Relaxed structures: amorphous Zr53Ta27Hf14Sr6 oxide

A learned potential made each cell by melting and quenching, and DFT then relaxed it at 0 K.

A cell of the glass, with its volume free (Hf5O66Sr2Ta8Zr17), relaxed in r2SCAN+rVV10:
98
Lattice="10.9026 0 0 0 10.9026 0 0 0 10.9026" pbc="T T T"
O 9.268 2.122 0.034
O 7.72 6.193 0.025
O 3.476 10.687 0.05
Zr 0.14 2.946 0.292
O 5.648 9.382 0.26
O 10.769 10.523 0.319
O 1.741 1.673 0.508
O 4.318 7.258 0.958
Sr 7.051 2.771 1.117
O 1.17 6.675 1.313
Zr 3.585 1.674 1.381
Ta 4.05 5.313 1.411
Hf 0.415 8.734 1.406
O 5.46 0.731 1.46
O 4.43 3.464 1.506
O 8.144 10.891 1.601
O 7.369 8.186 1.701
O 6.059 5.304 1.91
O 0.448 3.84 2.054
O 9.138 5.285 2.339
Ta 7.601 6.296 2.25
Zr 6.33 10.028 2.265
O 2.109 9.119 2.468
O 2.77 5.397 2.71
O 10.221 7.589 2.798
Zr 0.278 5.677 2.939
O 10.553 9.991 2.91
Ta 9.072 0.199 3.236
O 2.957 1.87 3.245
O 9.46 1.952 3.209
O 4.946 9.457 3.578
O 7.126 7.002 3.979
O 7.391 10.419 4.03
O 6.021 2.154 4.112
Sr 0.729 2.439 4.185
O 4.172 7.257 4.316
Zr 2.891 8.998 4.254
O 7.725 4.561 4.562
O 1.403 7.366 4.597
O 4.552 4.213 4.678
O 1.151 4.855 4.683
Zr 3.217 5.56 4.717
Zr 10.466 8.502 4.656
Hf 4.107 2.183 4.874
Zr 5.919 8.358 5.137
O 9.929 6.377 5.18
O 1.271 9.83 5.245
O 9.713 10.475 5.191
O 3.69 0.212 5.314
Ta 6.915 3.136 5.497
O 8.078 8.458 5.777
O 8.043 1.737 5.918
Zr 7.987 6.19 5.87
O 2.512 2.753 6.071
Zr 7.924 10.605 6.246
Zr 0.705 6.138 6.443
O 3.876 8.568 6.425
O 0.248 1.554 6.458
O 5.996 6.835 6.49
O 6.02 9.996 6.457
O 5.343 2.694 6.616
O 2.77 6.049 6.702
O 10.722 8.298 6.755
Zr 0.303 10.534 6.913
O 7.403 4.507 7.041
Hf 4.06 10.45 7.119
O 0.405 4.278 7.28
Ta 1.321 2.711 7.586
Zr 4.323 6.954 7.755
O 9.103 10.894 7.822
O 2.204 0.097 7.942
O 8.585 6.639 8.035
O 4.958 5.077 8.242
O 5.073 0.895 8.279
O 0.689 6.665 8.475
Zr 4.816 3.072 8.594
O 2.807 3.026 8.736
Hf 9.994 7.991 8.693
Zr 6.981 5.396 8.874
O 0.127 9.819 8.868
O 4.478 9.445 9.003
O 0.347 1.671 9.2
O 5.909 7.229 9.24
O 3.077 7.211 9.42
O 6.556 3.663 9.695
O 8.579 9.108 9.775
Zr 9.268 0.285 9.901
Zr 1.536 0.05 10.003
O 7.182 0.516 10.012
Ta 5.347 0.252 10.068
O 0.343 4.665 10.197
Ta 1.291 6.256 10.302
O 4.673 2.005 10.406
O 10.6 7.535 10.57
Hf 7.152 8.049 10.566
Ta 3.748 8.58 10.64
O 2.913 5.15 10.843
O 1.879 8.894 10.756

A cell of the glass, with its volume free (Hf4O69Sr2Ta10Zr17), relaxed in r2SCAN+rVV10:
102
Lattice="10.8553 0 0 0 10.8553 0 0 0 10.8553" pbc="T T T"
O 4.775 5.272 0.007
O 2.234 0.289 0.226
O 5.291 9.194 0.261
O 2.799 3.069 0.429
O 0.228 2.766 0.568
O 0.509 8.849 0.562
O 10.531 6.009 0.675
O 5.74 3.129 0.888
O 8.498 8.437 0.906
O 2.351 6.186 0.975
O 4.592 0.906 1.208
Zr 1.216 4.535 1.324
O 8.216 1.763 1.394
O 5.502 7.042 1.506
O 9.713 10.635 1.487
Ta 2.841 1.469 1.639
Zr 6.058 4.983 1.696
O 8.059 5.917 1.906
Hf 10.048 1.96 2.036
Zr 6.452 1.715 2.113
Ta 5.469 8.807 2.13
O 6.715 10.392 2.147
O 1.005 0.797 2.339
O 3.715 9.374 2.373
Zr 0.878 9.587 2.366
O 10.185 3.974 2.593
Ta 8.454 9.512 2.585
O 2.177 2.996 2.814
O 7.261 3.705 3.046
O 4.675 4.632 3.073
O 7.239 8.186 3.261
O 3.22 0.687 3.432
Ta 8.948 5.14 3.434
O 1.783 5.449 3.393
O 1.791 8.214 3.467
O 10.115 9.167 3.567
O 10.13 6.415 4.022
O 10.201 1.494 4.113
O 4.91 8.069 4.108
O 6.336 1.624 4.173
O 8.229 10.603 4.239
Zr 1.529 1.599 4.389
Zr 3.189 4.224 4.379
Hf 3.323 9.596 4.413
O 7.237 5.815 4.529
O 1.351 10.395 4.698
Zr 1.256 6.717 4.77
O 0.821 3.574 5.004
Ta 6.46 7.478 5.045
Zr 6.84 3.566 5.128
O 8.943 3.863 5.11
Hf 10.158 10.467 5.339
O 3.048 2.443 5.359
O 4.909 10.552 5.395
Ta 6.777 0.261 5.568
O 4.973 4.141 5.664
O 2.707 5.582 5.92
O 2.686 8.34 5.917
O 7.056 9.088 5.853
Ta 10.4 2.958 6.172
O 0.333 1.206 6.356
O 6.777 1.997 6.521
O 0.112 5.988 6.539
O 10.444 8.807 6.545
O 8.711 0.343 6.564
O 5.587 7.055 6.658
O 7.167 4.702 7
Sr 4.236 1.501 7.125
O 8.213 7.377 7.131
Zr 5.009 5.165 7.374
O 0.629 3.564 7.606
Ta 9.997 7.248 7.574
O 6.461 10.772 7.617
O 9.056 2.75 7.781
Zr 1.813 5.164 7.926
Zr 2.923 8.46 7.891
Zr 6.768 8.652 8.048
O 3.449 3.836 8.21
O 2.746 10.415 8.342
Ta 8.121 0.871 8.379
O 1.249 7.282 8.36
O 3.747 6.455 8.485
O 4.849 8.87 8.615
Ta 7.864 4.077 8.705
O 9.213 5.532 8.79
O 5.875 4.117 8.853
O 9.854 0.519 9.326
Sr 1.048 1.892 9.335
O 7.918 9.877 9.298
O 7.379 2.185 9.44
O 4.434 1.4 9.471
O 9.88 7.869 9.49
O 6.752 7.219 9.6
O 1.356 5.019 9.837
Zr 4.478 3.341 10.131
Zr 3.904 10.44 10.134
O 2.947 8.359 10.182
Zr 4.779 7.21 10.289
Zr 1.245 7.08 10.524
Zr 9.631 9.691 10.462
O 7.691 4.696 10.58
Hf 8.704 6.412 10.758

A cell of the glass, with its volume free (Hf5O66Sr2Ta8Zr17), relaxed in r2SCAN+rVV10:
98
Lattice="10.7576 0 0 0 10.7576 0 0 0 10.7576" pbc="T T T"
Sr 9.078 3.259 0.147
O 5.059 7.346 0.069
O 2.693 8.159 0.342
O 2.249 1.075 0.722
O 10.082 8.858 0.716
Zr 4.603 9.213 0.661
Ta 9.076 7.064 0.867
Zr 1.436 9.799 1.037
O 3.919 3.02 1.085
O 10.624 6.031 1.205
O 5.393 0.608 1.261
O 6.622 3.443 1.275
O 7.153 6.47 1.315
O 0.867 3.377 1.402
O 2.884 5.471 1.418
O 8.241 10.755 1.416
O 10.754 0.317 1.827
O 6.276 9.015 1.917
O 3.259 9.967 2.001
Zr 3.61 1.214 2.325
Hf 1.143 5.16 2.44
O 9.01 2.806 2.5
Ta 6.746 0.038 2.645
Zr 4.283 4.483 2.592
O 8.748 7.772 2.679
Zr 0.104 2.041 2.925
O 0.891 8.836 2.878
Hf 9.78 9.623 3.04
Hf 7.317 3.559 3.133
Zr 6.657 7.27 3.085
O 4.6 7.786 3.233
O 5.91 5.284 3.337
O 4.734 2.715 3.504
O 2.028 1.515 3.565
O 6.993 1.652 3.846
O 0.4 6.479 3.766
O 0.149 4.013 3.917
O 8.377 5.173 3.857
O 7.881 9.91 3.874
O 5.081 10.601 3.949
O 2.885 4.859 3.962
O 10.351 0.642 4.3
O 2.569 9.699 4.727
Zr 1.226 8.057 4.84
Ta 4.328 8.894 4.753
Ta 9.936 5.403 4.91
O 6.242 8.126 5.082
O 10.141 8.899 5.074
Zr 5.372 1.873 5.419
O 3.135 7.309 5.357
Zr 1.431 0.632 5.519
Sr 8.431 0.451 5.819
O 3.584 1.193 5.836
Zr 3.569 5.355 5.875
O 8.616 6.738 5.973
O 1.342 2.483 6.081
O 7.358 2.958 6.19
O 5.445 5.963 6.2
O 0.4 6.45 6.207
O 4.482 3.486 6.327
O 9.709 4.308 6.436
Ta 6.855 7.115 6.65
O 6.183 0.575 6.78
O 4.412 9.213 6.768
O 10.49 0.585 6.945
O 1.15 8.86 6.925
O 7.812 8.93 7.118
O 2.305 4.616 7.216
Zr 9.925 8.163 7.171
Zr 2.884 2.509 7.32
O 2.195 0.406 7.615
Ta 8.103 3.842 7.677
O 7.366 5.54 7.977
Zr 0.447 5.141 8.073
Zr 6.067 9.824 8.054
Zr 2.822 9.098 8.15
O 6.083 7.655 8.357
O 2.962 7.138 8.465
O 10.331 6.822 8.6
Ta 0.419 0.462 8.66
O 9.741 3.806 8.718
O 9.804 9.612 8.737
O 1.183 2.261 8.978
O 7.149 2.983 9.134
O 3.864 2.58 9.259
O 4.456 9.791 9.428
O 7.166 10.633 9.57
O 1.454 9.892 9.654
O 1.759 4.882 9.78
O 9.834 0.951 10.045
O 5.15 4.987 10.029
Hf 6.7 6.445 9.95
Hf 5.507 3.082 10.34
Zr 3.251 6.401 10.282
O 7.977 8.187 10.311
Ta 8.768 10.061 10.347
O 8.524 5.632 10.394
Zr 2.188 2.958 10.571

A cell of the glass, with its volume free (Hf5O66Sr2Ta8Zr17), relaxed in r2SCAN+rVV10:
98
Lattice="10.7524 0 0 0 10.7524 0 0 0 10.7524" pbc="T T T"
Sr 7.21 2.584 0.13
Zr 7.374 8.967 0.105
O 4.478 9.381 0.121
O 1.389 10.018 0.067
O 10.047 2.859 0.208
Zr 5.377 5.656 0.173
Zr 0.263 4.62 0.386
O 9.526 6.099 0.504
O 3.879 6.83 0.785
O 6.597 10.637 0.915
O 10.062 0.171 1.002
Ta 4.73 0.11 1.428
O 6.904 4.762 1.419
O 1.912 4.893 1.493
O 2.03 8.312 1.738
Zr 8.202 6.065 2.097
O 7.754 8.164 2.1
Zr 1.077 10.454 2.118
O 1.182 1.704 2.166
O 5.327 1.762 2.164
O 8.048 1.79 2.166
Hf 9.96 2.171 2.214
O 10.117 4.302 2.286
Hf 2.728 6.433 2.465
O 3.174 0.104 2.587
Sr 3.116 2.922 2.798
O 5.165 9.377 2.808
O 4.241 5.116 2.949
O 0.742 6.633 3.278
O 6.402 6.52 3.447
O 10.119 0.372 3.512
Zr 6.825 1.249 3.6
Ta 6.614 8.434 3.724
O 8.973 5.994 4.005
O 1.479 9.698 4.034
O 7.623 10.072 3.964
O 6.891 3.235 4.217
O 2.98 7.632 4.234
O 9.635 2.961 4.289
Zr 10.698 4.812 4.252
Zr 5.581 4.839 4.381
Zr 3.652 9.778 4.391
O 1.904 4.53 4.532
O 5.098 0.7 4.622
Ta 1.069 7.918 4.663
O 9.938 8.618 4.944
O 4.119 3.186 5.14
Ta 9.45 10.464 5.131
O 5.262 8.738 5.289
O 8.084 1.238 5.437
O 7.513 7.863 5.36
Ta 8.304 3.241 5.725
O 0.289 6.52 5.819
O 3.008 0.233 5.896
O 7.297 4.99 5.958
Zr 8.847 6.539 6.049
O 4.72 5.521 6.069
O 9.707 4.544 6.172
O 0.044 0.258 6.271
Hf 4.575 1.625 6.347
Hf 2.831 4.469 6.316
O 1.684 8.567 6.484
O 6.473 2.671 6.808
O 8.168 9.899 6.861
Hf 6.558 8.732 6.96
O 1.475 3.15 7.055
O 5.625 10.664 7.132
O 2.229 5.995 7.417
O 8.979 2.483 7.478
Zr 1.699 10.576 7.481
Zr 5.958 4.924 7.702
O 7.292 6.853 7.701
Zr 7.505 0.962 7.77
Ta 0.948 7.311 7.834
O 4.168 3.579 7.86
O 9.792 7.014 7.89
O 3.392 1.203 8.153
Zr 0.049 2.971 8.367
O 0.417 9.228 8.499
O 3.093 9.367 8.642
O 0.559 1.005 8.856
O 4.976 5.99 9.033
O 6.397 9.192 9.018
O 6.013 1.422 9.123
O 10.276 4.785 9.132
Zr 4.74 10.507 9.105
O 7.374 4.582 9.182
O 8.675 0.543 9.398
Zr 8.619 6.159 9.39
Ta 3.53 2.724 9.517
O 1.392 7.036 9.673
O 1.833 3.37 9.835
Ta 10.299 10.367 9.931
O 9.192 8.734 10.161
O 4.669 3.712 10.631
Zr 2.639 8.36 10.574
O 3.86 1.115 10.685
O 7.045 6.937 10.69

A cell of the glass, with its volume free (Hf4O69Sr2Ta10Zr17), relaxed in r2SCAN+rVV10:
102
Lattice="10.9571 0 0 0 10.9571 0 0 0 10.9571" pbc="T T T"
Sr 2.256 6.363 0.024
O 0.183 0.216 0.364
O 2.23 1.9 0.47
O 9.424 8.755 0.532
O 3.994 10.68 0.513
O 4.55 6.415 0.657
Zr 2.036 10.246 0.722
O 9.081 3.832 0.755
O 8.291 6.283 0.812
O 5.015 1.938 0.986
O 0.924 4.527 0.95
O 6.572 4.159 1.327
Ta 7.876 8.063 1.322
O 8.191 1.247 1.372
Zr 10.239 5.61 1.397
O 6.865 9.885 1.608
Ta 9.94 0.658 1.798
Hf 1.633 3.088 2.127
O 10.79 2.19 2.305
Zr 5.082 5.466 2.286
O 3.624 3.85 2.396
O 0.303 7.014 2.401
O 2.062 9.228 2.421
O 6.371 7.087 2.53
Zr 8.159 3.334 2.64
O 3.021 6.392 2.957
O 10.112 10.252 3.046
Zr 7.053 0.373 3.065
O 2.461 1.355 3.096
Zr 4.35 1.972 3.127
O 9.631 4.676 3.167
O 8.497 7.993 3.212
O 6.428 2.371 3.465
Ta 1.791 7.683 3.5
O 7.01 4.893 3.602
O 8.781 1.436 3.705
O 5.11 0.106 3.839
O 1.308 4.02 3.872
Ta 7.344 6.679 4.251
O 4.876 5.562 4.563
O 7.458 10.158 4.562
Zr 9.474 9.075 4.723
O 4.262 3.049 4.819
Zr 2.918 4.772 4.838
Zr 10.507 4.672 5.043
O 1.082 6.172 5.021
O 2.831 8.383 4.977
O 0.433 8.635 5.021
O 9.162 6.522 5.115
O 6.065 7.919 5.057
Sr 1.716 0.114 5.167
O 8.255 3.462 5.286
Zr 6.159 3.828 5.403
O 10.803 2.696 5.498
Zr 5.58 9.913 5.537
Hf 9.194 1.736 5.715
O 7.025 5.752 6.026
O 9.714 10.672 5.993
O 8.418 8.468 6.406
O 3.974 0.085 6.512
O 3.049 6.206 6.506
Hf 1.518 7.616 6.52
O 2.377 3.782 6.582
Zr 5.125 6.714 6.556
O 6.25 2.297 6.792
O 4.643 8.696 7.021
O 4.997 4.618 7.052
O 10.109 4.991 7.097
O 6.679 10.604 7.094
O 0.974 1 7.305
Zr 8.569 6.619 7.382
O 2.072 9.26 7.626
O 8.628 1.319 7.712
Zr 8.607 9.97 7.79
O 0.023 7.398 7.872
Ta 3.289 4.537 8.023
O 6.538 7.001 8.05
Ta 3.687 10.036 8.081
Ta 6.785 1.369 8.288
O 3.812 6.349 8.776
O 8.738 8.184 8.842
O 10.401 10.267 8.903
Ta 0.581 0.867 9.015
Zr 10.664 4.592 8.992
O 1.65 4.98 8.961
O 5.006 0.638 9.162
O 8.613 5.132 9.153
O 10.842 2.598 9.337
O 3.762 3.158 9.31
O 2.444 0.288 9.467
O 4.594 9.016 9.533
O 7.424 10.724 9.492
O 7.091 2.607 9.707
Zr 5.413 6.954 9.779
Hf 10.552 8.256 9.763
O 6.019 5.078 9.87
O 10.703 6.314 10.382
Ta 3.852 1.677 10.533
Ta 7.511 4.259 10.545
O 1.459 8.713 10.58
Zr 5.909 10.136 10.699
O 6.668 8.24 10.775

A cell of the glass, with its volume free (Hf4O66Sr2Ta8Zr18), relaxed in r2SCAN+rVV10:
98
Lattice="10.9302 0 0 0 10.9302 0 0 0 10.9302" pbc="T T T"
O 0.889 10.374 0.067
Zr 5.698 5.607 0.315
O 10.542 6.706 0.256
O 2.073 7.718 0.259
O 3.717 5.994 0.593
O 4.433 0.324 0.653
O 10.907 1.879 0.698
O 6.893 10.163 0.695
O 4.658 3.22 0.853
O 9.118 0.146 1.431
O 1.333 4.351 1.392
O 4.306 8.881 1.447
Ta 9.103 2.354 1.468
O 9.278 4.195 1.452
O 0.013 8.893 1.755
Zr 2.527 2.9 1.933
Zr 10.787 5.53 1.923
Zr 0.162 0.083 2.042
Hf 3.131 7.326 2.03
O 7.225 2.32 2.115
O 2.044 0.8 2.376
O 6.176 5.136 2.373
Hf 3.725 10.584 2.456
Ta 5.597 3.22 2.62
O 7.157 7.748 2.783
O 1.432 6.681 2.873
O 4.373 1.733 3.035
O 10.176 1.916 3.025
O 3.821 4.257 3.107
Sr 7.535 10.115 3.097
O 2.36 9.026 3.236
O 9.876 7.06 3.3
Ta 0.444 8.368 3.59
O 4.401 7.019 3.664
O 1.738 3.018 3.877
O 10.613 4.692 3.935
Ta 6.363 6.593 3.863
O 10.731 10.135 3.897
O 5.007 10.435 3.993
O 6.125 3.063 4.478
Zr 10.818 2.765 4.812
O 7.733 5.614 4.814
Zr 2.901 4.488 4.901
Zr 4.847 1.249 5.142
Zr 9.674 5.983 5.116
O 9.001 1.608 5.206
O 0.028 7.824 5.403
O 6.209 7.896 5.356
O 2.391 6.42 5.623
Zr 4.054 7.737 5.69
O 3.756 2.961 5.843
O 4.949 5.554 5.757
Zr 7.605 2.843 5.95
O 6.484 1.122 6.14
O 0.467 1.305 6.237
O 9.583 3.972 6.165
O 1.33 3.852 6.254
O 3.442 0.508 6.434
O 8.54 9.781 6.488
O 2.483 8.871 6.622
Zr 9.615 0.519 6.932
O 4.962 9.406 6.88
Zr 1.125 7.344 7.073
Zr 2.296 2.122 7.151
O 10.255 6.296 7.16
Hf 6.884 8.958 7.152
O 6.72 4.069 7.489
Ta 5.585 5.638 7.581
O 4.056 6.925 7.621
O 8.407 1.973 7.703
O 6.916 6.973 7.775
Zr 0.012 4.44 7.896
Ta 3.4 10.074 7.939
O 1.986 0.297 8.48
O 1.625 5.767 8.48
O 3.63 2.543 8.598
O 0.844 2.737 8.608
O 10.059 0.32 8.934
O 0.889 8.293 8.871
O 7.008 9.668 9.034
O 4.639 0.082 9.138
Zr 7.78 3.213 9.242
O 9.475 4.39 9.153
O 4.724 5.287 9.287
O 3.667 8.699 9.346
Zr 3.093 6.698 9.597
Sr 8.591 6.707 9.668
O 6.103 2.286 9.83
Hf 0.787 1.215 9.933
Ta 4.348 1.801 10.18
O 7.206 4.852 10.294
O 9.42 8.935 10.3
Zr 8.401 10.639 10.371
O 8.547 1.872 10.578
Zr 5.339 9.48 10.625
O 6.041 7.452 10.717
Ta 0.335 8.486 10.72
O 2.489 2.03 10.905
